Relaxed surfaces of Ti9C2O4 (P-3c1)

Miller indices refer to the conventional cell with roughly a = 5.2 Å, c = 14.5 Å. A slab's termination, or an adsorbate's site, needn't be the most stable one. Unless it was free, the lattice is the bulk crystal's, which may come from another functional.

A (10-10) slab (8 C, 16 O and 36 Ti atoms), relaxed in r2SCAN:
60
Lattice="5.2107 0 0 0 14.4806 0 0 0 22.263" pbc="T T F"
O 0.108 0.145 7.433
O 5.203 4.76 7.437
O 5.103 7.385 7.433
O 0.008 12.001 7.437
Ti 3.667 1.13 7.478
Ti 1.618 3.721 7.543
Ti 3.689 6.004 7.512
Ti 1.544 8.371 7.478
Ti 3.592 10.961 7.543
Ti 1.521 13.244 7.512
C 2.588 2.301 8.745
C 2.622 9.541 8.745
C 2.619 4.93 8.847
C 2.592 12.171 8.847
Ti 0.852 1.237 8.947
Ti 4.316 3.586 8.863
Ti 0.87 6.076 8.852
Ti 4.359 8.477 8.947
Ti 0.894 10.826 8.863
Ti 4.341 13.316 8.852
Ti 3.491 1.241 10.346
Ti 1.72 8.481 10.346
O 0.01 2.483 10.387
Ti 1.778 3.623 10.351
Ti 3.479 6.014 10.385
O 0.015 7.171 10.437
O 5.201 9.724 10.387
Ti 3.433 10.863 10.351
Ti 1.731 13.254 10.385
O 5.196 14.411 10.437
O 2.62 0.069 11.826
O 2.59 7.31 11.826
Ti 0.874 1.227 11.878
Ti 4.383 3.617 11.912
O 2.615 4.757 11.876
Ti 0.885 6 11.917
Ti 4.337 8.467 11.878
Ti 0.828 10.858 11.912
O 2.595 11.997 11.876
Ti 4.325 13.24 11.917
Ti 3.457 6.003 13.316
Ti 1.754 13.243 13.316
Ti 3.475 1.164 13.411
C 0.013 2.31 13.416
Ti 1.711 3.654 13.4
Ti 1.735 8.404 13.411
C 5.197 9.55 13.416
Ti 3.5 10.895 13.4
C 5.194 4.939 13.518
C 0.017 12.18 13.518
Ti 4.224 3.52 14.72
Ti 0.987 10.76 14.72
Ti 1.084 1.237 14.751
O 2.598 2.48 14.826
Ti 1.062 6.11 14.785
O 2.713 7.096 14.83
Ti 4.127 8.477 14.751
O 2.613 9.72 14.826
Ti 4.149 13.35 14.785
O 2.498 14.336 14.83

A (10-10) slab with H added as an adsorbate (8 C, 1 H, 16 O and 36 Ti atoms), relaxed in r2SCAN with the first 30 atoms held:
61
Lattice="5.2107 0 0 0 14.4806 0 0 0 22.263" pbc="T T F"
O 0.108 0.145 6.183
Ti 3.667 1.13 6.228
O 5.203 4.76 6.187
O 5.103 7.385 6.183
Ti 1.544 8.371 6.228
O 0.008 12.001 6.187
Ti 1.618 3.721 6.293
Ti 3.689 6.004 6.262
Ti 3.592 10.961 6.293
Ti 1.521 13.244 6.262
C 2.588 2.301 7.495
C 2.622 9.541 7.495
Ti 4.316 3.586 7.613
C 2.619 4.93 7.597
Ti 0.87 6.076 7.602
Ti 0.894 10.826 7.613
C 2.592 12.171 7.597
Ti 4.341 13.316 7.602
Ti 0.852 1.237 7.697
Ti 4.359 8.477 7.697
Ti 3.491 1.241 9.096
O 0.01 2.483 9.137
Ti 1.778 3.623 9.101
Ti 3.479 6.014 9.135
Ti 1.72 8.481 9.096
O 5.201 9.724 9.137
Ti 3.433 10.863 9.101
Ti 1.731 13.254 9.135
O 0.015 7.171 9.187
O 5.196 14.411 9.187
O 2.628 0.074 10.586
Ti 0.879 1.23 10.639
O 2.626 4.76 10.611
Ti 0.886 5.995 10.642
O 2.57 7.305 10.59
Ti 4.321 8.461 10.623
O 2.593 11.994 10.629
Ti 4.393 3.608 10.663
Ti 0.829 10.844 10.676
Ti 4.328 13.24 10.669
Ti 1.736 3.654 12.123
Ti 3.454 6.003 12.057
Ti 1.761 13.243 12.074
Ti 3.508 1.185 12.171
C 0.035 2.33 12.202
C 5.209 4.933 12.193
Ti 1.705 8.387 12.185
C 5.174 9.534 12.18
Ti 3.493 10.884 12.156
C 0.019 12.172 12.265
Ti 1.134 1.257 13.501
Ti 4.276 3.611 13.523
Ti 4.102 8.45 13.496
Ti 0.983 10.756 13.476
Ti 4.167 13.345 13.535
O 2.625 2.532 13.589
Ti 1.038 5.96 13.612
O 2.683 7.032 13.584
O 2.599 9.691 13.583
O 2.529 14.348 13.578
H 0.012 4.786 14.76

A (10-10) slab with H added as an adsorbate (8 C, 1 H, 16 O and 36 Ti atoms), relaxed in r2SCAN with the first 30 atoms held:
61
Lattice="5.2107 0 0 0 14.4806 0 0 0 22.263" pbc="T T F"
O 0.108 0.145 6.183
Ti 3.667 1.13 6.228
O 5.203 4.76 6.187
O 5.103 7.385 6.183
Ti 1.544 8.371 6.228
O 0.008 12.001 6.187
Ti 1.618 3.721 6.293
Ti 3.689 6.004 6.262
Ti 3.592 10.961 6.293
Ti 1.521 13.244 6.262
C 2.588 2.301 7.495
C 2.622 9.541 7.495
Ti 4.316 3.586 7.613
C 2.619 4.93 7.597
Ti 0.87 6.076 7.602
Ti 0.894 10.826 7.613
C 2.592 12.171 7.597
Ti 4.341 13.316 7.602
Ti 0.852 1.237 7.697
Ti 4.359 8.477 7.697
Ti 3.491 1.241 9.096
O 0.01 2.483 9.137
Ti 1.778 3.623 9.101
Ti 3.479 6.014 9.135
Ti 1.72 8.481 9.096
O 5.201 9.724 9.137
Ti 3.433 10.863 9.101
Ti 1.731 13.254 9.135
O 0.015 7.171 9.187
O 5.196 14.411 9.187
O 2.606 0.072 10.584
Ti 0.868 1.235 10.628
O 2.615 4.757 10.621
O 2.589 7.308 10.572
Ti 4.335 8.464 10.626
O 2.604 11.996 10.629
Ti 4.385 3.622 10.657
Ti 0.884 5.998 10.665
Ti 0.83 10.857 10.664
Ti 4.322 13.245 10.657
Ti 3.474 1.204 12.139
Ti 1.711 3.658 12.147
Ti 3.455 6 12.061
Ti 1.77 13.253 12.094
C 0.017 2.316 12.173
Ti 1.731 8.393 12.157
C 5.197 9.547 12.167
Ti 3.513 10.892 12.172
C 0.023 12.185 12.247
C 5.195 4.94 12.258
H 2.545 12.064 13.372
Ti 1.093 1.229 13.504
Ti 4.224 3.532 13.471
Ti 1.056 6.106 13.531
Ti 4.119 8.46 13.499
Ti 0.989 10.76 13.453
Ti 4.215 13.416 13.512
O 2.582 14.426 13.55
O 2.598 2.513 13.579
O 2.718 7.069 13.588
O 2.597 9.664 13.564

A (10-10) slab (8 C, 16 O and 36 Ti atoms), relaxed in HSE06+D4 with the first 30 atoms held:
60
Lattice="5.2107 0 0 0 14.4806 0 0 0 22.263" pbc="T T F"
O 0.108 0.145 6.183
Ti 3.667 1.13 6.228
O 5.203 4.76 6.187
O 5.103 7.385 6.183
Ti 1.544 8.371 6.228
O 0.008 12.001 6.187
Ti 1.618 3.721 6.293
Ti 3.689 6.004 6.262
Ti 3.592 10.961 6.293
Ti 1.521 13.244 6.262
C 2.588 2.301 7.495
C 2.622 9.541 7.495
Ti 4.316 3.586 7.613
C 2.619 4.93 7.597
Ti 0.87 6.076 7.602
Ti 0.894 10.826 7.613
C 2.592 12.171 7.597
Ti 4.341 13.316 7.602
Ti 0.852 1.237 7.697
Ti 4.359 8.477 7.697
Ti 3.491 1.241 9.096
O 0.01 2.483 9.137
Ti 1.778 3.623 9.101
Ti 3.479 6.014 9.135
Ti 1.72 8.481 9.096
O 5.201 9.724 9.137
Ti 3.433 10.863 9.101
Ti 1.731 13.254 9.135
O 0.015 7.171 9.187
O 5.196 14.411 9.187
O 2.619 0.066 10.548
O 2.592 7.306 10.548
Ti 0.859 1.227 10.618
Ti 4.392 3.616 10.638
O 2.621 4.758 10.602
Ti 0.886 5.996 10.646
Ti 4.352 8.468 10.618
Ti 0.818 10.856 10.638
O 2.59 11.998 10.602
Ti 4.324 13.236 10.646
Ti 3.457 5.995 12.022
Ti 1.753 13.235 12.022
Ti 3.459 1.178 12.096
C 0.015 2.317 12.123
Ti 1.718 3.667 12.112
Ti 1.752 8.419 12.096
C 5.196 9.557 12.123
Ti 3.493 10.907 12.112
C 5.187 4.943 12.24
C 0.024 12.184 12.24
Ti 1.101 1.256 13.434
Ti 4.226 3.513 13.405
Ti 4.109 8.496 13.434
Ti 0.984 10.753 13.405
O 2.6 2.488 13.524
Ti 1.075 6.126 13.467
O 2.72 7.102 13.507
O 2.611 9.729 13.524
Ti 4.135 13.366 13.467
O 2.49 14.342 13.507

A (10-10) slab with H added as an adsorbate (8 C, 1 H, 16 O and 36 Ti atoms), relaxed in HSE06+D4 with the first 30 atoms held:
61
Lattice="5.2107 0 0 0 14.4806 0 0 0 22.263" pbc="T T F"
O 0.108 0.145 6.183
Ti 3.667 1.13 6.228
O 5.203 4.76 6.187
O 5.103 7.385 6.183
Ti 1.544 8.371 6.228
O 0.008 12.001 6.187
Ti 1.618 3.721 6.293
Ti 3.689 6.004 6.262
Ti 3.592 10.961 6.293
Ti 1.521 13.244 6.262
C 2.588 2.301 7.495
C 2.622 9.541 7.495
Ti 4.316 3.586 7.613
C 2.619 4.93 7.597
Ti 0.87 6.076 7.602
Ti 0.894 10.826 7.613
C 2.592 12.171 7.597
Ti 4.341 13.316 7.602
Ti 0.852 1.237 7.697
Ti 4.359 8.477 7.697
Ti 3.491 1.241 9.096
O 0.01 2.483 9.137
Ti 1.778 3.623 9.101
Ti 3.479 6.014 9.135
Ti 1.72 8.481 9.096
O 5.201 9.724 9.137
Ti 3.433 10.863 9.101
Ti 1.731 13.254 9.135
O 0.015 7.171 9.187
O 5.196 14.411 9.187
O 2.622 0.074 10.559
Ti 0.858 1.237 10.63
Ti 4.4 3.608 10.637
O 2.624 4.763 10.584
Ti 0.882 5.991 10.615
O 2.571 7.301 10.564
Ti 4.335 8.469 10.608
O 2.594 11.996 10.605
Ti 4.33 13.237 10.646
Ti 0.823 10.841 10.655
Ti 3.443 6 12.013
Ti 1.767 13.235 12.029
Ti 3.491 1.211 12.097
Ti 1.737 3.676 12.085
C 5.198 4.936 12.147
Ti 1.718 8.408 12.114
C 5.168 9.541 12.145
Ti 3.488 10.897 12.116
C 0.041 2.338 12.167
C 0.028 12.173 12.231
Ti 1.165 1.287 13.443
Ti 4.083 8.474 13.437
Ti 0.985 10.762 13.411
O 2.632 2.545 13.536
Ti 4.28 3.617 13.45
Ti 1.041 5.966 13.542
O 2.684 7.036 13.515
O 2.597 9.7 13.532
Ti 4.16 13.358 13.465
O 2.534 14.359 13.504
H 0.008 4.812 14.684
